Relaxed surfaces of Bi2Ti2O7 (P41212)

Miller indices refer to the conventional cell with roughly a = 7.4 Å, c = 10.5 Å. A slab's termination, or an adsorbate's site, needn't be the most stable one. Unless it was free, the lattice is the bulk crystal's, which may come from another functional.

A (100) slab (16 Bi, 56 O and 16 Ti atoms), relaxed in r2SCAN with the first 42 atoms held:
88
Lattice="7.3459 0 0 0 10.4915 0 0 0 30.1556" pbc="T T F"
O 3.355 2.623 11.722
Bi 2.021 9.422 11.687
O 4.063 0 11.795
O 0.534 2.51 11.787
O 6.964 10.379 11.939
O 5.377 5.246 13.109
Bi 3.391 6.316 13.057
O 1.903 0.591 13.215
Ti 0.021 1.174 13.189
O 1.862 4.654 13.175
Ti 3.694 1.449 13.293
O 5.576 2.031 13.267
O 5.535 8.46 13.308
Bi 7.064 6.799 13.425
O 1.704 7.869 13.373
O 3.291 2.735 14.544
O 4.207 0.113 14.696
O 0.39 2.623 14.688
O 7.028 0 14.76
Bi 5.694 3.693 14.796
Ti 1.888 4.071 15.057
Ti 5.458 9.317 15.098
O 0.318 5.246 15.395
Bi 1.652 8.938 15.36
O 3.139 5.358 15.46
O 6.956 7.869 15.468
O 4.055 7.981 15.612
Bi 0.282 1.553 16.73
O 5.642 2.623 16.782
O 1.811 3.214 16.848
O 5.443 5.837 16.94
Ti 3.652 6.694 16.862
O 1.77 7.277 16.888
O 1.969 0 17.046
Ti 7.325 6.42 16.966
O 5.483 9.9 16.981
Bi 3.955 1.07 17.098
O 0.382 5.133 18.217
O 3.283 5.246 18.361
O 6.812 7.756 18.369
O 3.991 7.869 18.433
Bi 5.325 4.176 18.469
O 7.009 10.307 7.484
O 4.132 0.056 7.63
Bi 1.409 8.767 7.828
Ti 5.338 9.369 8.029
O 6.911 7.772 8.235
O 4.147 7.887 8.27
Bi 7.204 1.129 9.245
O 5.356 2.555 9.328
O 1.806 7.082 9.351
O 1.984 2.964 9.488
O 1.553 10.071 9.5
Bi 3.578 1.437 9.609
O 5.435 5.884 9.594
Ti 3.688 6.82 9.686
Ti 7.211 6.658 9.762
O 5.659 10.017 9.751
O 0.358 5.05 10.645
O 3.291 5.281 10.942
Bi 5.466 4.143 10.968
O 6.866 7.785 11.132
O 3.961 7.966 11.089
Ti 1.776 3.718 11.179
Ti 5.491 9.252 11.573
Ti 1.855 4.006 18.583
O 0.48 2.539 19.024
Ti 5.57 8.964 18.976
O 3.385 2.72 19.067
O 4.055 0.036 19.214
Bi 1.88 9.388 19.188
O 6.988 10.296 19.51
Ti 0.135 1.412 20.393
O 1.687 4.771 20.405
Ti 3.658 1.575 20.469
Bi 3.767 6.683 20.546
O 1.911 0.639 20.562
O 5.793 4.826 20.656
O 5.362 8.21 20.668
O 5.54 1.836 20.805
O 1.99 7.8 20.828
Bi 0.141 6.375 20.911
O 0.434 2.526 21.92
O 3.198 2.641 21.885
Ti 2.007 4.123 22.126
Bi 5.937 3.522 22.328
O 3.214 5.302 22.526
O 0.336 5.061 22.672

A (101) slab (16 Bi, 56 O and 16 Ti atoms), relaxed in r2SCAN with the first 35 atoms held:
88
Lattice="7.3459 0 0 0 12.8076 0 0 0 26.7559" pbc="T T F"
O 4.055 2.018 11.254
Ti 0.021 6.426 11.383
Ti 1.785 9.61 11.409
Bi 5.325 10.07 11.412
Ti 3.652 0.247 11.541
Ti 7.325 12.77 11.468
Bi 1.652 2.947 11.597
Ti 5.458 3.407 11.6
Ti 3.694 6.591 11.626
O 0.382 10.999 11.755
O 1.77 0.709 11.896
O 5.576 7.083 11.939
O 3.283 11.009 11.937
O 7.028 4.563 11.997
O 4.207 4.692 12.008
O 6.812 0.253 13.384
O 0.39 6.753 13.441
O 3.291 6.928 13.388
O 1.862 9.285 13.368
O 3.991 0.308 13.501
O 5.483 2.805 13.476
O 5.377 9.807 13.653
O 1.969 3.252 13.869
Bi 5.694 7.568 14.143
Bi 3.391 10.713 14.224
Ti 5.561 1.076 14.452
Bi 3.955 4.098 14.525
Bi 0.282 4.705 14.501
Ti 1.888 7.728 14.575
Bi 7.064 10.898 14.803
Bi 2.021 1.236 14.883
O 5.642 5.552 15.157
O 1.704 11.804 15.374
O 0.318 8.496 15.526
O 1.811 5.999 15.55
Bi 5.548 11.128 7.289
O 2.311 12.67 7.307
O 4.009 4.725 7.53
O 0.23 10.842 7.537
O 6.926 4.374 7.601
O 5.594 7.22 7.69
O 5.379 0.284 7.832
O 1.813 7.186 7.894
Bi 3.512 1.275 8.27
Ti 5.568 5.294 8.313
Bi 0.046 8.189 8.616
Bi 3.767 8.222 8.63
Bi 2.253 5.172 8.669
Ti 1.464 11.711 8.651
Bi 6.95 2.378 8.773
O 5.283 9.996 9.083
O 1.631 2.802 9.296
O 6.957 6.249 9.633
O 1.924 10.124 9.572
O 0.357 12.763 9.598
O 5.556 3.825 9.74
O 4.024 6.3 9.652
O 3.124 12.652 9.753
O 3.373 8.458 11.018
O 6.939 2.017 11.136
O 0.493 8.334 11.056
O 1.887 5.985 11.202
O 5.457 12.291 11.265
O 6.946 1.923 15.616
O 4.012 2.054 15.554
O 3.211 8.573 15.646
O 5.474 12.242 15.651
O 3.537 4.365 16.993
O 1.853 1.403 17.125
O 0.761 4.023 17.178
O 7.078 10.565 17.158
Ti 7.264 2.246 17.342
Ti 1.89 5.489 17.313
Ti 0.107 8.526 17.349
O 5.613 8.04 17.433
Bi 5.246 5.716 17.528
Ti 3.565 8.732 17.456
Ti 5.394 11.974 17.491
O 4.307 10.425 17.658
Bi 1.504 12.01 17.678
Ti 3.759 2.323 17.791
O 0.606 6.772 17.821
O 5.684 2.806 17.942
O 3.386 6.781 17.887
O 6.987 0.277 17.972
O 4.222 0.371 17.977
O 1.866 9.132 17.984
O 3.068 2.794 19.204

A (103) slab (32 Bi, 112 O and 32 Ti atoms), relaxed in r2SCAN with the first 72 atoms held:
176
Lattice="7.3459 0 0 0 24.4077 0 0 0 27.1366" pbc="T T F"
O 1.903 6.446 11.328
O 0.382 17.147 11.264
O 3.283 17.066 11.427
O 5.443 18.603 11.351
O 7.028 4.797 11.458
O 4.207 4.903 11.532
O 5.642 10.731 11.538
Bi 5.694 12.984 11.65
O 1.704 22.696 11.652
Ti 0.021 6.719 11.843
O 1.862 14.861 11.822
Ti 5.561 0.552 11.875
O 5.483 2.537 11.879
Ti 7.325 18.83 11.888
Ti 3.694 6.744 12.136
O 1.811 10.926 12.1
Ti 1.888 12.911 12.104
Ti 3.652 19.041 12.091
O 5.535 23.01 12.157
Bi 2.021 0.479 12.329
O 5.377 15.175 12.327
O 1.969 2.732 12.441
O 0.534 8.56 12.447
O 3.355 8.667 12.521
O 1.77 19.268 12.628
O 6.956 20.805 12.552
O 5.576 7.018 12.651
O 4.055 20.724 12.715
O 6.964 0.663 13.301
O 4.063 0.841 13.341
O 0.318 13.11 13.31
Bi 3.391 15.681 13.271
Bi 3.955 3.145 13.429
Ti 1.785 9.477 13.436
O 3.139 13.101 13.439
Bi 1.652 21.362 13.471
Bi 0.282 3.685 13.707
Bi 5.325 9.876 13.665
O 6.812 18.137 13.697
Ti 5.458 21.761 13.701
O 0.39 5.989 13.795
O 3.291 6.167 13.835
O 3.991 18.128 13.826
Bi 7.064 15.557 13.866
O 0.382 10.515 14.421
O 5.443 11.97 14.508
O 1.903 24.221 14.486
O 3.283 10.433 14.585
O 7.028 22.572 14.616
O 5.642 4.098 14.696
O 4.207 22.678 14.69
Bi 5.694 6.352 14.808
O 1.704 16.064 14.809
Ti 0.021 0.087 15.001
O 1.862 8.228 14.979
Ti 7.325 12.197 15.046
Ti 5.561 18.327 15.032
O 5.483 20.312 15.036
Ti 3.652 12.409 15.249
Ti 3.694 0.111 15.293
O 1.811 4.293 15.258
Ti 1.888 6.278 15.262
O 5.535 16.377 15.315
O 5.377 8.542 15.485
Bi 2.021 18.254 15.487
O 0.534 1.928 15.604
O 1.969 20.507 15.599
O 3.355 2.034 15.678
O 6.956 14.172 15.71
O 5.576 0.385 15.808
O 1.77 12.636 15.786
O 4.055 14.091 15.873
Bi 5.381 23.543 7.239
Bi 6.788 4.773 7.518
O 6.864 6.94 7.462
Bi 0.478 17.158 7.482
O 4.102 7.517 7.635
Ti 5.589 10.932 7.625
O 0.311 19.281 7.58
O 3.382 19.667 7.655
O 6.908 12.052 7.796
O 0.038 24.132 7.84
O 5.332 1.184 8.121
O 4.205 11.833 8.092
O 1.372 4.841 8.249
O 1.951 13.292 8.325
O 5.897 17.318 8.294
O 3.497 23.842 8.351
O 5.479 21.932 8.63
Ti 5.577 7.369 8.671
O 5.777 9.513 8.714
Bi 5.665 19.506 8.706
Ti 2.061 19.695 8.763
Ti 7.215 1.138 8.916
Bi 2.374 7.142 8.892
Ti 0.257 13.483 8.971
O 1.846 17.638 9.026
O 1.703 21.585 9.014
Ti 3.654 1.231 9.112
O 1.758 1.632 9.131
O 5.518 5.419 9.109
Ti 3.608 13.484 9.125
O 0.503 15.341 9.182
O 6.893 3.088 9.296
O 1.936 9.2 9.293
O 5.576 13.8 9.505
O 3.37 15.305 9.464
O 4.016 3.021 9.573
Bi 3.481 22.262 9.978
Bi 1.58 3.769 10.126
O 0.16 19.777 10.208
O 4.109 7.624 10.256
O 6.9 7.604 10.253
Bi 5.263 16.352 10.32
O 3.219 19.763 10.304
Ti 1.8 16.266 10.358
O 6.863 0.4 10.531
Ti 5.385 3.979 10.516
Bi 0.123 9.746 10.506
Bi 7.276 21.998 10.513
Bi 3.623 9.848 10.58
O 0.428 12.76 10.609
O 3.95 0.459 10.739
O 3.352 12.726 10.728
O 0.277 6.371 16.397
O 7.025 18.512 16.408
O 4.101 18.478 16.528
Ti 1.712 2.852 16.621
O 3.19 6.43 16.605
Bi 3.603 9.24 16.623
Bi 7.296 21.39 16.557
Bi 3.795 21.492 16.63
O 6.892 11.475 16.833
Bi 1.59 14.886 16.816
Ti 5.473 14.973 16.778
O 3.833 11.461 16.929
O 0.436 23.614 16.881
O 3.227 23.634 16.884
Bi 5.253 3.062 17.01
Bi 7.154 8.977 17.158
O 0.343 3.81 17.563
O 1.903 17.438 17.632
O 7.043 15.933 17.672
O 3.221 3.742 17.84
O 5.609 22.038 17.844
O 1.845 1.412 18.028
O 5.431 5.198 18.005
Ti 7.327 5.6 18.025
O 4.176 15.897 17.955
Ti 7.281 17.754 18.012
O 5.376 9.653 18.123
O 5.519 13.6 18.111
Ti 3.542 5.692 18.22
Ti 3.93 17.755 18.166
Bi 6.047 24.096 18.244
Ti 5.734 11.543 18.373
Bi 1.992 11.732 18.431
O 2.105 21.725 18.423
O 1.806 9.306 18.506
Ti 1.904 23.869 18.465
O 7.17 7.397 18.786
O 2.224 13.92 18.843
O 5.624 17.946 18.811
O 5.045 1.989 18.887
O 1.659 5.646 19.016
O 0.532 19.405 19.044
O 3.711 7.106 19.296
O 3.235 19.186 19.341
O 7.055 11.571 19.482
Ti 1.916 20.306 19.511
O 0.429 23.722 19.501
Bi 3.115 2.058 19.618
O 3.984 11.957 19.557
Bi 4.151 14.08 19.654
O 3.191 24.298 19.675
Bi 1.708 7.695 19.898
